Relaxed structures: MnNiF6

One point defect at a time was put into MnNiF6: Ni vacancy; Mn-on-Ni antisite. The perfect cell has 32 atoms. Its lattice was held, and the atoms relaxed.

MnNiF6 (R-3), spin-polarized, relaxed in r2SCAN:
{"group": "R-3", "cell": {"a": 4.904, "c": 13.151}, "sites": [["F", "18f", 0.0166, 0.6349, 0.2464], ["Mn", "3b", 0, 0, 0.5], ["Ni", "3a", 0, 0, 0]]}

MnNiF6 (R-3), spin-polarized, relaxed in r2SCAN+rVV10:
{"group": "R-3", "cell": {"a": 4.815, "c": 13.156}, "sites": [["F", "18f", 0.0168, 0.3698, 0.2465], ["Mn", "3b", 0, 0, 0.5], ["Ni", "3a", 0, 0, 0]]}

A neutral Ni vacancy in MnNiF6 (R-3), 32-atom cell, spin-polarized, relaxed in r2SCAN:
{"group": "R-3", "cell": {"a": 9.808, "c": 13.151}, "sites": [["F", "18f", 0.0042, 0.8143, 0.7537], ["F", "18f", 0.0079, 0.3158, 0.7496], ["F", "18f", 0.0177, 0.8588, 0.4203], ["F", "18f", 0.0277, 0.1814, 0.9076], ["Mn", "3b", 0, 0, 0.5], ["Mn", "9d", 0, 0.5, 0.5], ["Ni", "9e", 0, 0.5, 0]]}

A neutral Ni vacancy in MnNiF6 (R-3), 32-atom cell, spin-polarized, relaxed in PBEsol:
{"group": "R-3", "cell": {"a": 9.898, "c": 13.05}, "sites": [["F", "18f", 0.0025, 0.8109, 0.755], ["F", "18f", 0.0103, 0.3144, 0.7477], ["F", "18f", 0.023, 0.8625, 0.4199], ["F", "18f", 0.0306, 0.1826, 0.9075], ["Mn", "3b", 0, 0, 0.5], ["Mn", "9d", 0, 0.5, 0.5], ["Ni", "9e", 0, 0.5, 0]]}

A neutral Ni vacancy in MnNiF6 (R-3), 32-atom cell, spin-polarized, relaxed in r2SCAN+rVV10:
{"group": "R-3", "cell": {"a": 9.629, "c": 13.156}, "sites": [["F", "18f", 0.0046, 0.8202, 0.7531], ["F", "18f", 0.0072, 0.3212, 0.75], ["F", "18f", 0.0114, 0.8527, 0.4203], ["F", "18f", 0.0224, 0.1808, 0.9078], ["Mn", "3b", 0, 0, 0.5], ["Mn", "9d", 0, 0.5, 0.5], ["Ni", "9e", 0, 0.5, 0]]}

A neutral Mn-on-Ni antisite in MnNiF6 (R-3), 32-atom cell, spin-polarized, relaxed in r2SCAN:
{"group": "R-3", "cell": {"a": 9.808, "c": 13.151}, "sites": [["F", "18f", 0.0077, 0.8179, 0.7537], ["F", "18f", 0.0095, 0.3192, 0.7523], ["F", "18f", 0.0156, 0.8572, 0.4203], ["F", "18f", 0.0203, 0.1728, 0.9135], ["Mn", "3a", 0, 0, 0], ["Mn", "3b", 0, 0, 0.5], ["Mn", "9d", 0, 0.5, 0.5], ["Ni", "9e", 0, 0.5, 0]]}

A neutral Mn-on-Ni antisite in MnNiF6 (R-3), 32-atom cell, spin-polarized, relaxed in PBEsol:
{"group": "R-3", "cell": {"a": 9.898, "c": 13.05}, "sites": [["F", "18f", 0.0065, 0.8125, 0.7529], ["F", "18f", 0.0072, 0.3133, 0.7522], ["F", "18f", 0.0209, 0.8609, 0.4197], ["F", "18f", 0.0239, 0.1695, 0.9151], ["Mn", "3a", 0, 0, 0], ["Mn", "3b", 0, 0, 0.5], ["Mn", "9d", 0, 0.5, 0.5], ["Ni", "9e", 0, 0.5, 0]]}

A neutral Mn-on-Ni antisite in MnNiF6 (R-3), 32-atom cell, spin-polarized, relaxed in r2SCAN+rVV10:
{"group": "R-3", "cell": {"a": 9.629, "c": 13.156}, "sites": [["F", "18f", 0.0078, 0.8236, 0.7537], ["F", "18f", 0.0082, 0.3514, 0.4188], ["F", "18f", 0.01, 0.8516, 0.4203], ["F", "18f", 0.0142, 0.1732, 0.9131], ["Mn", "3a", 0, 0, 0], ["Mn", "3b", 0, 0, 0.5], ["Mn", "9d", 0, 0.5, 0.5], ["Ni", "9e", 0, 0.5, 0]]}
